Relaxed structures from a DFT study of the reaction O-H* + O-InMe2* → (O)2InMe* + CH4 (later ligand exchange; following O-H* + InMe3 → O-InMe2* + CH4; the grafted In is bonded to one O and one OH of the surface) on hydroxylated bixbyite In2O3(111), with 3.4 bridging OH per nm²

They can include metastable forms and reference structures, such as a clean host or a free molecule. Learned potentials proposed many of the starting structures, and made any amorphous part.

A slab (H12In48O78), relaxed in r2SCAN+rVV10 with the first 49 atoms held:
138
Lattice="14.3236 0 0 -7.1618 12.4046 0 0 0 25" pbc="T T F"
H 4.276 0.312 6.001
H 11.913 3.546 6
H 5.291 8.563 6
H 0.086 6.326 6.257
H -1.729 9.163 6.256
H 1.632 9.319 6.257
O 4.125 0.157 6.938
O 12.12 3.493 6.937
O 5.232 8.755 6.94
O -0.043 6.332 7.211
O 1.694 9.202 7.211
O -1.659 9.272 7.21
O 3.449 5.996 7.622
O -3.697 6.417 7.621
O 0.241 12.394 7.621
O 8.838 3.029 7.812
O 5.363 3.233 7.812
O 7.277 6.14 7.812
O 10.528 0.131 7.859
O 2.008 3.218 7.858
O 8.942 9.053 7.859
In -1.904 5.331 8.169
In 3.492 8.091 8.17
In -1.595 11.385 8.169
In 3.666 1.933 8.328
In 7.031 1.986 8.265
In 10.812 2.209 8.328
In 9.084 5.096 8.264
In 5.364 5.319 8.264
In 7 8.26 8.328
In -0.003 8.269 8.389
In 1.7 5.216 8.525
In -3.497 8.32 8.525
In 1.79 11.269 8.525
In 0.347 2.245 8.673
In -5.394 10.978 8.673
In 5.04 11.583 8.672
O 1.87 0.644 8.817
O 12.826 1.298 8.816
O 6.782 10.46 8.818
O -0.257 4.351 9.133
O 3.517 10.007 9.134
O -3.268 10.448 9.133
O 5.279 0.783 9.196
O 11.002 4.181 9.196
O 5.197 7.437 9.195
O -1.653 7.294 9.305
O 1.667 7.327 9.305
O -0.021 10.185 9.306
O 7.313 2.245 10.328
O 5.448 4.945 10.328
O 8.719 5.211 10.327
O 10.551 1.843 10.524
O 3.478 2.342 10.525
O 7.447 8.216 10.526
O 1.941 4.881 10.689
O -3.907 8.279 10.69
O 1.957 11.646 10.689
O 0.29 2.019 10.848
O -5.56 11.137 10.847
O 5.261 11.647 10.847
In 2.056 0.872 11.168
In 5.415 1.281 11.206
In 12.537 1.345 11.168
In 10.503 4.05 11.207
In 5.562 7.072 11.206
In 6.886 10.184 11.168
In 0.001 4.138 11.313
In -3.58 10.332 11.312
In 3.572 10.337 11.314
In 7.16 4.135 11.365
In 8.76 1.199 11.46
In 3.818 4.217 11.461
In 1.786 6.926 11.453
In 8.902 6.986 11.461
In -2.059 7.391 11.454
In 0.265 10.488 11.457
O -0.294 6.25 11.773
O 1.89 9.025 11.774
O -1.607 9.529 11.777
O -1.933 3.387 11.948
O 5.191 9.038 11.947
O -3.267 12.383 11.947
O 6.873 0.046 12.132
O 10.843 5.931 12.133
O 3.764 6.424 12.132
O 5.6 3.04 12.375
O 8.887 3.33 12.375
O 6.994 6.034 12.374
O 12.647 0.938 13.312
O 1.65 0.979 13.313
O 7.181 10.482 13.312
O 9.13 0.846 13.461
O 0.267 3.944 13.49
O 3.325 4.071 13.462
O 9.022 7.484 13.463
O -3.884 10.2 13.492
O 3.605 10.663 13.489
O 1.488 6.98 13.806
O -1.863 7.621 13.807
O 0.367 10.204 13.805
In -0.347 6.03 13.954
In 2.107 9.088 13.953
In -1.772 9.686 13.956
In -1.694 3.053 14.111
In 5.359 9.411 14.109
In -3.674 12.342 14.109
In 7.159 12.403 14.212
In 7.33 0.001 14.326
In 3.498 6.052 14.325
In 10.652 6.346 14.328
In 8.962 2.951 14.447
In 5.236 3.164 14.448
In 7.284 6.285 14.447
In 10.835 0.176 14.459
In 1.895 2.93 14.463
In 8.748 9.295 14.463
O -2.006 5.054 14.776
O 3.783 8.142 14.775
O -1.785 11.609 14.775
O 7.052 2.118 14.887
O 8.959 5.047 14.886
O 5.468 5.235 14.887
O 3.678 1.837 15.039
O 10.892 2.267 15.039
O 6.909 8.298 15.038
O 0.028 1.939 15.402
O -5.505 11.407 15.406
O 5.461 11.461 15.402
O 2.177 4.779 15.7
O -4.113 8.126 15.698
O 1.927 11.898 15.699
H -0.114 1.946 16.355
H 5.519 11.339 16.356
H -5.432 11.526 16.359
H 2.374 4.738 16.64
H -4.24 7.979 16.64
H 1.862 12.105 16.636

A slab (C2H17In49O78), relaxed in r2SCAN+rVV10 with the first 49 atoms held:
146
Lattice="14.3236 0 0 -7.1618 12.4046 0 0 0 25" pbc="T T F"
H 4.276 0.312 6.001
H 11.913 3.546 6
H 5.291 8.563 6
H 0.086 6.326 6.257
H -1.729 9.163 6.256
H 1.632 9.319 6.257
O 4.125 0.157 6.938
O 12.12 3.493 6.937
O 5.232 8.755 6.94
O -0.043 6.332 7.211
O 1.694 9.202 7.211
O -1.659 9.272 7.21
O 3.449 5.996 7.622
O -3.697 6.417 7.621
O 0.241 12.394 7.621
O 8.838 3.029 7.812
O 5.363 3.233 7.812
O 7.277 6.14 7.812
O 10.528 0.131 7.859
O 2.008 3.218 7.858
O 8.942 9.053 7.859
In -1.904 5.331 8.169
In 3.492 8.091 8.17
In -1.595 11.385 8.169
In 3.666 1.933 8.328
In 7.031 1.986 8.265
In 10.812 2.209 8.328
In 9.084 5.096 8.264
In 5.364 5.319 8.264
In 7 8.26 8.328
In -0.003 8.269 8.389
In 1.7 5.216 8.525
In -3.497 8.32 8.525
In 1.79 11.269 8.525
In 0.347 2.245 8.673
In -5.394 10.978 8.673
In 5.04 11.583 8.672
O 1.87 0.644 8.817
O 12.826 1.298 8.816
O 6.782 10.46 8.818
O -0.257 4.351 9.133
O 3.517 10.007 9.134
O -3.268 10.448 9.133
O 5.279 0.783 9.196
O 11.002 4.181 9.196
O 5.197 7.437 9.195
O -1.653 7.294 9.305
O 1.667 7.327 9.305
O -0.021 10.185 9.306
O 7.324 2.228 10.34
O 5.449 4.941 10.329
O 8.723 5.187 10.339
O 10.542 1.833 10.547
O 3.473 2.351 10.525
O 7.452 8.205 10.521
O 1.941 4.888 10.685
O -3.901 8.276 10.693
O 1.956 11.652 10.706
O 0.299 2.03 10.838
O -5.55 11.14 10.834
O 5.263 11.647 10.843
In 12.548 1.352 11.149
In 2.047 0.87 11.173
In 5.387 1.309 11.188
In 10.497 4.035 11.209
In 5.566 7.08 11.214
In 6.895 10.179 11.17
In 0.002 4.148 11.305
In -3.579 10.335 11.313
In 3.579 10.33 11.315
In 7.158 4.119 11.367
In 0.267 10.481 11.438
In 8.77 1.183 11.531
In 3.812 4.23 11.464
In 1.78 6.93 11.453
In 8.904 6.978 11.463
In -2.061 7.389 11.459
O -0.291 6.26 11.771
O 1.86 9.033 11.774
O -1.592 9.538 11.787
O -1.927 3.401 11.924
O 5.198 9.046 11.965
O -3.268 12.392 11.954
O 6.853 0.053 12.086
O 10.838 5.918 12.131
O 3.758 6.432 12.125
O 5.596 3.039 12.388
O 8.886 3.26 12.393
O 6.995 6.017 12.374
O 1.62 0.971 13.311
O 12.676 0.975 13.268
O 7.259 10.458 13.271
O 0.273 3.965 13.474
O 3.311 4.086 13.464
O 9.028 7.466 13.465
O -3.875 10.181 13.473
O 3.554 10.673 13.463
O 9.06 0.744 13.638
O 1.486 7.001 13.802
O -1.861 7.621 13.792
In 2.104 9.101 13.944
O 0.364 10.263 13.9
In -0.34 6.04 13.956
In -1.784 9.679 13.966
In -1.673 3.073 14.089
In -3.74 12.338 14.111
In 7.127 0.075 14.205
In 5.381 9.475 14.152
In 7.142 12.367 14.235
In 3.494 6.078 14.328
In 10.653 6.336 14.329
In 10.962 0.177 14.418
In 7.274 6.294 14.449
In 1.873 2.935 14.468
In 8.948 2.951 14.476
In 5.187 3.195 14.454
In 8.754 9.285 14.453
O -1.996 5.068 14.778
O 3.787 8.162 14.757
O -1.854 11.614 14.784
O 7.007 2.131 14.897
O 8.943 5.041 14.89
O 5.455 5.251 14.892
O 3.655 1.841 15.032
O 10.894 2.302 14.968
O 6.922 8.293 15.043
O 5.552 11.388 15.3
O 0.015 1.96 15.383
O -5.453 11.399 15.4
O 2.165 4.801 15.684
O -4.083 8.128 15.684
H -0.153 1.946 16.333
H -5.392 11.516 16.354
O 3.003 11.985 16.36
H 2.293 4.795 16.636
H -4.2 7.995 16.629
H 9.796 0.361 16.788
H 3.889 8.834 17.254
In 4.873 11.347 17.336
H 12.389 1.621 17.517
H 5.607 8.761 17.639
C 4.674 9.278 17.867
H -0.47 0.829 18.178
C 12.761 0.813 18.153
H 4.437 9.156 18.923
H 12.408 0.988 19.169

A slab (C2H17In49O78), relaxed in r2SCAN+rVV10 with the first 49 atoms held:
146
Lattice="14.3236 0 0 -7.1618 12.4046 0 0 0 25" pbc="T T F"
H 4.276 0.312 6.001
H 11.913 3.546 6
H 5.291 8.563 6
H 0.086 6.326 6.257
H -1.729 9.163 6.256
H 1.632 9.319 6.257
O 4.125 0.157 6.938
O 12.12 3.493 6.937
O 5.232 8.755 6.94
O -0.043 6.332 7.211
O 1.694 9.202 7.211
O -1.659 9.272 7.21
O 3.449 5.996 7.622
O -3.697 6.417 7.621
O 0.241 12.394 7.621
O 8.838 3.029 7.812
O 5.363 3.233 7.812
O 7.277 6.14 7.812
O 10.528 0.131 7.859
O 2.008 3.218 7.858
O 8.942 9.053 7.859
In -1.904 5.331 8.169
In 3.492 8.091 8.17
In -1.595 11.385 8.169
In 3.666 1.933 8.328
In 7.031 1.986 8.265
In 10.812 2.209 8.328
In 9.084 5.096 8.264
In 5.364 5.319 8.264
In 7 8.26 8.328
In -0.003 8.269 8.389
In 1.7 5.216 8.525
In -3.497 8.32 8.525
In 1.79 11.269 8.525
In 0.347 2.245 8.673
In -5.394 10.978 8.673
In 5.04 11.583 8.672
O 1.87 0.644 8.817
O 12.826 1.298 8.816
O 6.782 10.46 8.818
O -0.257 4.351 9.133
O 3.517 10.007 9.134
O -3.268 10.448 9.133
O 5.279 0.783 9.196
O 11.002 4.181 9.196
O 5.197 7.437 9.195
O -1.653 7.294 9.305
O 1.667 7.327 9.305
O -0.021 10.185 9.306
O 7.324 2.227 10.339
O 5.449 4.94 10.328
O 8.723 5.187 10.339
O 10.542 1.833 10.547
O 3.473 2.35 10.525
O 7.452 8.205 10.521
O 1.941 4.889 10.685
O -3.901 8.276 10.693
O 1.956 11.652 10.706
O 0.299 2.03 10.838
O -5.55 11.14 10.834
O 5.263 11.647 10.843
In 12.548 1.352 11.149
In 2.047 0.869 11.173
In 5.387 1.309 11.188
In 10.497 4.034 11.209
In 5.565 7.08 11.214
In 6.895 10.179 11.17
In 0.002 4.148 11.305
In -3.579 10.335 11.313
In 3.579 10.33 11.315
In 7.158 4.118 11.367
In 0.267 10.481 11.438
In 8.77 1.183 11.531
In 3.812 4.229 11.463
In 1.78 6.931 11.453
In 8.904 6.978 11.463
In -2.061 7.389 11.459
O -0.291 6.26 11.771
O 1.861 9.033 11.775
O -1.592 9.539 11.786
O -1.927 3.401 11.924
O 5.198 9.046 11.964
O -3.268 12.391 11.954
O 6.852 0.052 12.086
O 10.837 5.918 12.132
O 3.758 6.432 12.125
O 5.595 3.039 12.387
O 8.885 3.261 12.392
O 6.995 6.017 12.373
O 1.62 0.97 13.312
O 12.676 0.974 13.269
O 7.257 10.46 13.271
O 0.272 3.966 13.474
O 3.311 4.084 13.463
O 9.028 7.466 13.465
O -3.875 10.182 13.474
O 3.555 10.672 13.464
O 9.06 0.744 13.637
O 1.486 7.002 13.802
O -1.861 7.621 13.792
In 2.104 9.1 13.945
O 0.365 10.263 13.901
In -0.34 6.041 13.956
In -1.783 9.679 13.966
In -1.674 3.074 14.089
In 5.383 9.476 14.15
In -3.74 12.338 14.11
In 7.128 0.075 14.205
In 7.14 12.366 14.238
In 3.493 6.076 14.327
In 10.652 6.336 14.329
In 10.962 0.179 14.418
In 7.273 6.294 14.449
In 1.872 2.934 14.467
In 8.947 2.952 14.475
In 5.187 3.194 14.454
In 8.754 9.285 14.453
O -1.996 5.068 14.778
O 3.789 8.161 14.757
O -1.853 11.614 14.784
O 7.007 2.13 14.899
O 8.942 5.041 14.889
O 5.454 5.25 14.892
O 3.655 1.841 15.032
O 10.893 2.304 14.967
O 6.921 8.294 15.04
O 5.55 11.386 15.304
O 0.017 1.961 15.383
O -5.453 11.397 15.401
O 2.166 4.8 15.683
O -4.085 8.126 15.685
H -0.15 1.947 16.334
H -5.392 11.513 16.355
O 2.999 11.998 16.359
H 2.291 4.796 16.636
H -4.203 7.991 16.63
H 9.796 0.377 16.784
H 4.249 8.739 17.051
In 4.865 11.353 17.34
H 12.401 1.625 17.512
C 4.593 9.306 17.918
C 12.774 0.817 18.146
H -0.456 0.824 18.16
H 5.532 8.878 18.267
H 3.853 9.239 18.716
H 12.433 0.996 19.166

A slab (C2H17In49O78), relaxed in r2SCAN+rVV10 with the first 49 atoms held:
146
Lattice="14.3236 0 0 -7.1618 12.4046 0 0 0 25" pbc="T T F"
H 4.276 0.312 6.001
H 11.913 3.546 6
H 5.291 8.563 6
H 0.086 6.326 6.257
H -1.729 9.163 6.256
H 1.632 9.319 6.257
O 4.125 0.157 6.938
O 12.12 3.493 6.937
O 5.232 8.755 6.94
O -0.043 6.332 7.211
O 1.694 9.202 7.211
O -1.659 9.272 7.21
O 3.449 5.996 7.622
O -3.697 6.417 7.621
O 0.241 12.394 7.621
O 8.838 3.029 7.812
O 5.363 3.233 7.812
O 7.277 6.14 7.812
O 10.528 0.131 7.859
O 2.008 3.218 7.858
O 8.942 9.053 7.859
In -1.904 5.331 8.169
In 3.492 8.091 8.17
In -1.595 11.385 8.169
In 3.666 1.933 8.328
In 7.031 1.986 8.265
In 10.812 2.209 8.328
In 9.084 5.096 8.264
In 5.364 5.319 8.264
In 7 8.26 8.328
In -0.003 8.269 8.389
In 1.7 5.216 8.525
In -3.497 8.32 8.525
In 1.79 11.269 8.525
In 0.347 2.245 8.673
In -5.394 10.978 8.673
In 5.04 11.583 8.672
O 1.87 0.644 8.817
O 12.826 1.298 8.816
O 6.782 10.46 8.818
O -0.257 4.351 9.133
O 3.517 10.007 9.134
O -3.268 10.448 9.133
O 5.279 0.783 9.196
O 11.002 4.181 9.196
O 5.197 7.437 9.195
O -1.653 7.294 9.305
O 1.667 7.327 9.305
O -0.021 10.185 9.306
O 7.325 2.225 10.342
O 5.451 4.941 10.329
O 8.723 5.186 10.34
O 10.541 1.832 10.547
O 3.472 2.351 10.524
O 7.452 8.205 10.523
O 1.942 4.887 10.683
O -3.899 8.278 10.695
O 1.955 11.654 10.706
O 0.299 2.03 10.837
O -5.55 11.139 10.834
O 5.263 11.645 10.841
In 12.548 1.351 11.149
In 2.047 0.87 11.172
In 5.387 1.309 11.187
In 10.496 4.033 11.211
In 5.567 7.081 11.214
In 6.894 10.179 11.173
In 0.002 4.147 11.303
In -3.578 10.336 11.315
In 3.58 10.333 11.315
In 7.16 4.117 11.372
In 1.779 6.927 11.449
In 0.264 10.487 11.429
In 8.772 1.185 11.537
In 3.814 4.23 11.462
In 8.905 6.977 11.465
In -2.061 7.389 11.461
O -0.292 6.26 11.768
O 1.849 9.035 11.769
O -1.586 9.542 11.796
O -1.925 3.402 11.92
O 5.196 9.047 11.968
O -3.268 12.392 11.954
O 6.85 0.047 12.088
O 10.837 5.918 12.131
O 3.757 6.437 12.124
O 5.592 3.04 12.385
O 8.887 3.258 12.401
O 6.995 6.017 12.375
O 1.619 0.973 13.309
O 12.674 0.969 13.262
O 7.256 10.459 13.274
O 0.275 3.967 13.469
O 3.311 4.089 13.462
O 9.028 7.466 13.467
O -3.874 10.181 13.475
O 3.55 10.671 13.464
O 9.054 0.738 13.642
O 1.487 6.994 13.795
O -1.86 7.622 13.794
In 2.103 9.085 13.925
In -0.342 6.038 13.953
In -1.782 9.68 13.975
O 0.374 10.265 13.959
In -1.669 3.07 14.083
In -3.744 12.34 14.111
In 7.114 0.09 14.206
In 5.38 9.482 14.159
In 7.139 12.37 14.235
In 3.496 6.079 14.328
In 10.652 6.333 14.331
In 10.955 0.18 14.43
In 1.872 2.937 14.467
In 8.952 2.942 14.493
In 5.184 3.2 14.453
In 7.276 6.293 14.451
In 8.754 9.286 14.453
O -1.995 5.066 14.774
O 3.783 8.166 14.767
O -1.859 11.618 14.784
O 6.999 2.14 14.887
O 8.944 5.038 14.892
O 5.454 5.256 14.892
O 3.653 1.844 15.029
O 10.904 2.297 14.951
O 6.92 8.295 15.042
O 5.551 11.402 15.306
O 0.014 1.966 15.377
O -5.453 11.4 15.399
O 2.163 4.803 15.683
O -4.081 8.128 15.684
H -0.168 1.955 16.325
H 2.356 11.256 16.328
H -5.394 11.52 16.353
O 2.985 11.984 16.375
H 2.295 4.791 16.635
H -4.198 7.994 16.629
H 3.936 8.835 17.279
In 4.858 11.384 17.349
H 12.319 1.658 17.448
H 5.636 8.823 17.729
C 4.682 9.319 17.911
H -0.519 0.918 18.14
C 12.712 0.879 18.107
H 4.41 9.207 18.961
H 12.345 1.068 19.115

A slab (C2H17In49O78), relaxed in r2SCAN+rVV10 with the first 49 atoms held:
146
Lattice="14.3236 0 0 -7.1618 12.4046 0 0 0 25" pbc="T T F"
H 4.276 0.312 6.001
H 11.913 3.546 6
H 5.291 8.563 6
H 0.086 6.326 6.257
H -1.729 9.163 6.256
H 1.632 9.319 6.257
O 4.125 0.157 6.938
O 12.12 3.493 6.937
O 5.232 8.755 6.94
O -0.043 6.332 7.211
O 1.694 9.202 7.21
O -1.659 9.272 7.21
O 3.449 5.996 7.622
O -3.696 6.416 7.621
O 0.241 12.394 7.621
O 8.838 3.029 7.812
O 5.363 3.233 7.812
O 7.277 6.14 7.812
O 10.528 0.13 7.859
O 2.008 3.218 7.858
O 8.942 9.052 7.859
In -1.904 5.331 8.169
In 3.492 8.091 8.17
In -1.595 11.385 8.169
In 3.666 1.933 8.328
In 7.031 1.986 8.265
In 10.812 2.209 8.328
In 9.084 5.096 8.264
In 5.364 5.319 8.264
In 7 8.26 8.328
In -0.003 8.269 8.389
In 1.7 5.216 8.525
In -3.497 8.32 8.525
In 1.79 11.269 8.525
In 0.347 2.245 8.673
In -5.394 10.978 8.673
In 5.04 11.583 8.672
O 1.87 0.644 8.817
O 12.826 1.298 8.816
O 6.782 10.46 8.818
O -0.257 4.351 9.133
O 3.517 10.007 9.134
O -3.268 10.448 9.133
O 5.279 0.783 9.196
O 11.002 4.181 9.196
O 5.198 7.437 9.195
O -1.653 7.294 9.305
O 1.667 7.327 9.305
O -0.021 10.185 9.306
O 7.324 2.227 10.34
O 5.449 4.94 10.329
O 8.722 5.187 10.339
O 10.542 1.833 10.547
O 3.473 2.351 10.525
O 7.452 8.205 10.521
O 1.941 4.889 10.685
O -3.901 8.276 10.693
O 1.956 11.652 10.706
O 0.299 2.031 10.838
O -5.55 11.14 10.833
O 5.263 11.647 10.843
In 12.548 1.352 11.149
In 2.047 0.87 11.173
In 5.387 1.309 11.188
In 10.497 4.034 11.209
In 5.566 7.08 11.213
In 6.895 10.179 11.17
In 0.002 4.148 11.305
In -3.579 10.335 11.313
In 3.579 10.331 11.316
In 7.158 4.118 11.367
In 0.267 10.481 11.437
In 8.77 1.183 11.532
In 3.812 4.23 11.463
In 1.78 6.931 11.453
In 8.904 6.978 11.464
In -2.061 7.389 11.459
O -0.292 6.26 11.771
O 1.86 9.033 11.775
O -1.591 9.539 11.787
O -1.927 3.401 11.924
O 5.198 9.046 11.965
O -3.268 12.392 11.953
O 6.853 0.052 12.086
O 10.837 5.918 12.132
O 3.758 6.432 12.125
O 5.596 3.039 12.388
O 8.885 3.26 12.393
O 6.995 6.017 12.374
O 1.62 0.97 13.311
O 12.675 0.975 13.269
O 7.258 10.459 13.271
O 0.273 3.966 13.473
O 3.311 4.084 13.464
O 9.028 7.466 13.465
O -3.875 10.182 13.473
O 3.554 10.673 13.464
O 9.06 0.743 13.638
O 1.486 7.001 13.801
O -1.862 7.621 13.792
In 2.103 9.101 13.945
O 0.364 10.263 13.904
In -0.34 6.04 13.956
In -1.784 9.678 13.966
In -1.674 3.074 14.088
In -3.74 12.338 14.11
In 7.127 0.074 14.205
In 5.382 9.475 14.151
In 7.141 12.367 14.235
In 3.493 6.076 14.327
In 10.652 6.336 14.329
In 10.963 0.178 14.42
In 7.274 6.294 14.449
In 1.872 2.935 14.468
In 8.948 2.951 14.477
In 5.187 3.194 14.454
In 8.754 9.286 14.453
O -1.996 5.068 14.778
O 3.787 8.161 14.757
O -1.854 11.614 14.784
O 7.007 2.13 14.899
O 8.942 5.041 14.891
O 5.454 5.25 14.891
O 3.654 1.841 15.032
O 10.893 2.303 14.967
O 6.921 8.293 15.041
O 5.551 11.387 15.302
O 0.015 1.962 15.381
O -5.453 11.397 15.4
O 2.164 4.801 15.683
O -4.083 8.128 15.684
H -0.151 1.949 16.332
H -5.393 11.512 16.355
O 3.007 11.996 16.364
H 2.291 4.796 16.635
H -4.197 7.998 16.63
H 9.8 0.373 16.79
H 4.08 8.786 17.11
In 4.876 11.353 17.339
H 12.4 1.627 17.527
C 4.627 9.299 17.902
H 5.601 8.821 18.009
H -0.443 0.826 18.137
C 12.787 0.813 18.145
H 4.082 9.22 18.843
H 12.468 0.982 19.174

A slab (CH13In49O78), relaxed in r2SCAN+rVV10 with the first 49 atoms held:
141
Lattice="14.3236 0 0 -7.1618 12.4046 0 0 0 27.5" pbc="T T F"
H 4.276 0.312 6.001
H 11.913 3.546 6
H 5.291 8.563 6
H 0.086 6.326 6.257
H -1.729 9.163 6.256
H 1.632 9.319 6.257
O 4.125 0.157 6.938
O 12.12 3.493 6.937
O 5.232 8.755 6.94
O -0.043 6.332 7.211
O 1.694 9.202 7.21
O -1.659 9.272 7.21
O 3.449 5.996 7.622
O -3.696 6.416 7.621
O 0.241 12.394 7.621
O 8.838 3.029 7.812
O 5.363 3.233 7.812
O 7.277 6.14 7.812
O 10.528 0.13 7.859
O 2.008 3.218 7.858
O 8.942 9.052 7.859
In -1.904 5.331 8.169
In 3.492 8.091 8.17
In -1.595 11.385 8.169
In 3.666 1.933 8.328
In 7.031 1.986 8.265
In 10.812 2.209 8.328
In 9.084 5.096 8.264
In 5.364 5.319 8.264
In 7 8.26 8.328
In -0.003 8.269 8.389
In 1.7 5.216 8.525
In -3.497 8.32 8.525
In 1.79 11.269 8.525
In 0.347 2.245 8.673
In -5.394 10.978 8.673
In 5.04 11.583 8.672
O 1.87 0.644 8.817
O 12.826 1.298 8.816
O 6.782 10.46 8.818
O -0.257 4.351 9.133
O 3.517 10.007 9.134
O -3.268 10.448 9.133
O 5.279 0.783 9.196
O 11.002 4.181 9.196
O 5.198 7.437 9.195
O -1.653 7.294 9.305
O 1.667 7.327 9.305
O -0.021 10.185 9.306
O 7.318 2.234 10.34
O 5.43 4.942 10.338
O 8.72 5.168 10.342
O 3.457 2.357 10.534
O 7.475 8.186 10.506
O 10.543 1.824 10.555
O 1.943 4.926 10.707
O -3.9 8.266 10.691
O 1.93 11.657 10.686
O 0.293 2.038 10.847
O -5.547 11.141 10.827
O 5.28 11.643 10.823
In 6.907 10.177 11.115
In 2.03 0.871 11.191
In 5.369 1.316 11.189
In 12.545 1.33 11.183
In 10.499 4.013 11.212
In 5.582 7.037 11.196
In 3.56 10.309 11.248
In 0 4.158 11.323
In -3.585 10.333 11.306
In 7.159 4.102 11.376
In 8.761 1.172 11.538
In 3.795 4.236 11.488
In 1.794 6.983 11.492
In 8.919 6.962 11.458
In -2.051 7.382 11.464
In 0.248 10.483 11.456
O -0.262 6.276 11.817
O 1.856 9.058 11.832
O -1.622 9.526 11.774
O 5.224 9.008 11.862
O -1.927 3.379 11.952
O -3.289 12.395 11.964
O 6.83 0.076 12.08
O 10.852 5.902 12.124
O 3.768 6.477 12.195
O 5.568 3.056 12.391
O 8.889 3.243 12.41
O 7.004 5.997 12.377
O 7.262 10.467 13.237
O 1.572 0.946 13.339
O 12.638 0.93 13.317
O 3.669 10.676 13.282
O 0.262 3.966 13.497
O 3.286 4.117 13.489
O 9.038 7.438 13.466
O -3.905 10.178 13.469
O 9.026 0.716 13.651
O -1.859 7.608 13.814
O 0.266 10.308 13.791
O 1.52 7.116 13.92
In 5.45 9.457 13.945
In -0.3 6.054 14
In -1.822 9.675 13.96
In -1.709 3.027 14.119
In 2.11 9.357 14.089
In -3.779 12.338 14.117
In 7.077 0.07 14.213
In 10.664 6.308 14.326
In 7.072 12.328 14.293
In 3.457 6.129 14.369
In 7.284 6.266 14.446
In 8.754 9.262 14.448
In 10.867 0.041 14.493
In 1.851 2.928 14.466
In 8.943 2.898 14.497
In 5.157 3.218 14.459
O -1.988 5.041 14.78
O -1.909 11.61 14.804
O 6.968 2.139 14.886
O 8.946 5.005 14.89
O 5.417 5.293 14.908
O 3.626 1.851 15.03
O 10.869 2.189 15.029
O 3.84 8.346 14.976
O 6.904 8.279 14.989
O -0.021 1.931 15.415
O 5.426 11.251 15.37
O -5.521 11.365 15.411
O 2.134 4.811 15.703
O -4.101 8.108 15.686
O 2.546 10.919 15.712
H -0.185 1.955 16.364
H -5.477 11.458 16.368
H -4.184 8 16.638
In 4.096 9.96 16.584
H 2.228 4.81 16.66
H 5.903 8.856 18.185
C 4.892 9.196 18.402
H 4.289 8.355 18.738
H 4.91 9.968 19.168

A slab (CH13In49O78), relaxed in r2SCAN+rVV10 with the first 49 atoms held:
141
Lattice="14.3236 0 0 -7.1618 12.4046 0 0 0 27.5" pbc="T T F"
H 4.276 0.312 6.001
H 11.913 3.546 6
H 5.291 8.563 6
H 0.086 6.326 6.257
H -1.729 9.163 6.256
H 1.632 9.319 6.257
O 4.125 0.157 6.938
O 12.12 3.493 6.937
O 5.232 8.755 6.94
O -0.043 6.332 7.211
O 1.694 9.202 7.21
O -1.659 9.272 7.21
O 3.449 5.996 7.622
O -3.696 6.416 7.621
O 0.241 12.394 7.621
O 8.838 3.029 7.812
O 5.363 3.233 7.812
O 7.277 6.14 7.812
O 10.528 0.13 7.859
O 2.008 3.218 7.858
O 8.942 9.052 7.859
In -1.904 5.331 8.169
In 3.492 8.091 8.17
In -1.595 11.385 8.169
In 3.666 1.933 8.328
In 7.031 1.986 8.265
In 10.812 2.209 8.328
In 9.084 5.096 8.264
In 5.364 5.319 8.264
In 7 8.26 8.328
In -0.003 8.269 8.389
In 1.7 5.216 8.525
In -3.497 8.32 8.525
In 1.79 11.269 8.525
In 0.347 2.245 8.673
In -5.394 10.978 8.673
In 5.04 11.583 8.672
O 1.87 0.644 8.817
O 12.826 1.298 8.816
O 6.782 10.46 8.818
O -0.257 4.351 9.133
O 3.517 10.007 9.134
O -3.268 10.448 9.133
O 5.279 0.783 9.196
O 11.002 4.181 9.196
O 5.198 7.437 9.195
O -1.653 7.294 9.305
O 1.667 7.327 9.305
O -0.021 10.185 9.306
O 7.325 2.232 10.344
O 5.442 4.929 10.337
O 8.72 5.183 10.345
O 10.53 1.844 10.529
O 3.478 2.351 10.525
O 7.449 8.208 10.533
O 1.955 4.893 10.675
O -3.902 8.282 10.693
O 1.969 11.648 10.726
O 0.301 2.036 10.829
O -5.565 11.137 10.847
O 5.25 11.625 10.831
In 12.54 1.359 11.111
In 2.049 0.876 11.173
In 5.385 1.309 11.189
In 10.503 4.046 11.212
In 5.565 7.049 11.207
In 6.884 10.183 11.192
In 0.012 4.164 11.291
In -3.583 10.34 11.313
In 3.586 10.309 11.308
In 7.16 4.111 11.384
In 0.274 10.482 11.443
In 8.777 1.193 11.526
In 3.802 4.215 11.499
In 1.79 6.927 11.453
In 8.904 6.982 11.472
In -2.061 7.4 11.456
O -0.286 6.288 11.753
O 1.872 9.034 11.788
O -1.587 9.553 11.789
O -1.916 3.422 11.903
O 5.189 9.012 11.951
O -3.262 12.388 11.953
O 6.873 0.064 12.089
O 10.829 5.935 12.13
O 3.76 6.41 12.145
O 5.595 3.029 12.406
O 8.909 3.254 12.419
O 7 6.008 12.381
O 12.576 0.955 13.167
O 1.631 0.972 13.291
O 7.143 10.488 13.34
O 0.317 4.032 13.426
O 3.279 4.037 13.501
O 9.011 7.468 13.482
O -3.894 10.177 13.464
O 3.612 10.598 13.513
O 9.081 0.771 13.657
O 1.484 6.998 13.802
O -1.863 7.639 13.789
In -0.347 6.053 13.943
O 0.387 10.282 13.913
In 2.095 9.063 13.963
In -1.793 9.69 13.964
In -1.581 3.076 14.05
In 5.373 9.377 14.126
In -3.764 12.339 14.119
In 7.114 0.092 14.203
In 14.276 0.074 14.235
In 3.475 6.031 14.348
In 10.657 6.347 14.331
In 10.94 0.107 14.361
In 8.998 2.933 14.506
In 5.153 3.166 14.474
In 7.279 6.262 14.458
In 8.735 9.302 14.471
In 1.779 2.908 14.55
O -2.001 5.072 14.746
O 3.782 8.117 14.776
O -1.861 11.619 14.772
O 7.025 2.128 14.907
O 8.964 5.019 14.901
O 5.458 5.223 14.892
O 6.913 8.272 15.046
O 3.622 1.824 15.07
O 11.022 2.305 15.093
O -0.158 1.998 15.341
O -5.45 11.391 15.381
O 5.554 11.859 15.499
O 2.143 4.803 15.701
O -4.092 8.133 15.685
H -5.419 11.517 16.335
O 10.353 0.031 16.489
H -4.178 8.016 16.635
H 9.596 0.581 16.721
In 12.305 1.158 16.681
H 2.195 4.835 16.66
H -1.788 3.128 18.468
C 12.651 2.052 18.584
H -0.66 1.828 18.912
H 11.931 1.674 19.306
